Relaxed surfaces of AsTh2NO (P3m1)

Miller indices refer to the conventional cell with roughly a = 4.0 Å, c = 7.0 Å. A slab's termination, or an adsorbate's site, needn't be the most stable one. Unless it was free, the lattice is the bulk crystal's, which may come from another functional.

A (01-11) slab (5 As, 5 N, 5 O and 10 Th atoms), relaxed in r2SCAN+rVV10 with the first 8 atoms held:
25
Lattice="4.045 0 0 -2.0225 7.8052 0 0 0 29.955" pbc="T T F"
O 2.022 4.872 12.754
N 2.022 7.453 14.071
Th 2.022 0.798 14.8
As 0 3.125 14.938
Th 2.022 5.364 15.12
O 0 6.444 15.884
N 2.022 1.22 17.201
Th 0 2.37 17.93
N 2.023 4.308 8.11
As 0 0 8.548
Th 0 5.402 8.563
Th 2.023 2.222 8.925
O 0 3.254 9.735
N 0 5.886 10.937
Th 2.023 7.024 11.601
As 2.023 1.544 11.846
Th 0 3.795 11.975
As 2.022 4.71 18.107
Th 0 6.955 18.26
O 0 0.241 19.098
N 0 2.847 20.289
Th 2.022 3.954 20.943
As 0 6.259 21.349
Th 0 0.786 21.377
O 2.022 1.842 21.972

A (11-20) slab (6 As, 6 N, 6 O and 12 Th atoms), relaxed in r2SCAN+rVV10:
30
Lattice="6.9749 0 0 0 7.0061 0 0 0 25.7324" pbc="T T F"
As 6.964 6.984 7.656
O 2.57 2.403 7.912
Th 4.862 2.344 7.993
Th 1.983 4.641 7.956
N 4.179 4.506 8.106
Th 1.84 1.153 9.728
N 4.251 1.196 9.824
As 6.959 3.511 9.811
Th 4.987 5.849 9.787
O 2.489 5.853 9.826
As 6.955 0.019 11.861
O 2.517 2.355 11.852
Th 4.918 2.358 11.886
Th 1.908 4.682 11.889
N 4.239 4.693 11.868
Th 1.908 1.179 13.844
Th 4.918 5.861 13.847
N 4.239 1.19 13.864
As 6.955 3.522 13.871
O 2.517 5.858 13.881
As 6.959 0.008 15.922
O 2.489 2.35 15.907
Th 4.987 2.346 15.946
N 4.251 4.699 15.908
Th 1.84 4.656 16.004
N 4.179 1.003 17.626
Th 4.862 5.847 17.739
Th 1.983 1.138 17.777
O 2.57 5.906 17.821
As 6.964 3.481 18.077

A (01-12) slab (6 As, 6 N, 6 O and 12 Th atoms), relaxed in r2SCAN+rVV10 with the first 10 atoms held:
30
Lattice="4.045 0 0 0 9.8861 0 0 0 29.1197" pbc="T T F"
Th 2.022 7.131 12.753
O 0 8.398 13.136
As 0 4.95 13.289
N 0 1.377 13.568
Th 2.022 2.699 13.895
Th 0 9.614 15.225
O 2.022 0.994 15.607
As 2.022 7.432 15.761
N 2.022 3.86 16.039
Th 0 5.181 16.367
Th 2.022 2.158 8.07
As 0 0.047 8.2
O 0 3.32 8.206
N 0 6.568 8.868
Th 2.022 7.692 9
Th 0 4.775 10.198
O 2.022 5.932 10.695
As 2.022 2.494 10.84
N 2.022 8.826 11.102
Th 0 0.214 11.437
Th 2.022 2.217 17.71
O 0 3.466 18.109
As 0 0.008 18.173
N 0 6.3 18.485
Th 2.022 7.585 18.903
Th 0 4.685 20.149
O 2.022 5.761 20.391
As 2.022 2.474 20.791
N 2.022 8.987 20.807
Th 0 0.22 21.026

A (11-22) slab (6 As, 6 N, 6 O and 12 Th atoms), relaxed in r2SCAN+rVV10 with the first 12 atoms held:
30
Lattice="7.0061 0 0 0 8.063 0 0 0 25.892" pbc="T T F"
Th 1.168 3.255 11.084
Th 2.335 7.675 11.309
O 4.671 0.151 11.621
As 3.503 5 12.096
N 2.335 1.634 12.482
Th 4.671 2.24 12.833
Th 5.838 6.661 13.059
O 1.168 7.199 13.371
As 0 3.986 13.845
N 5.838 0.62 14.231
Th 1.168 1.226 14.583
Th 2.335 5.646 14.808
Th 2.623 1.691 8.001
O 4.769 2.221 8.149
As 3.567 7.108 8.518
N 2.608 3.392 9.264
Th 4.675 4.279 9.478
Th 5.818 0.63 9.622
O 1.136 1.142 9.69
As 0.001 6.026 10.289
N 5.843 2.65 10.752
O 4.634 6.206 15.031
As 3.519 2.977 15.591
N 2.294 7.713 16.026
Th 4.691 0.249 16.25
Th 5.888 4.595 16.487
O 1.039 5.359 16.696
As 6.934 1.898 17.401
N 5.86 6.69 17.501
Th 0.921 7.286 17.83
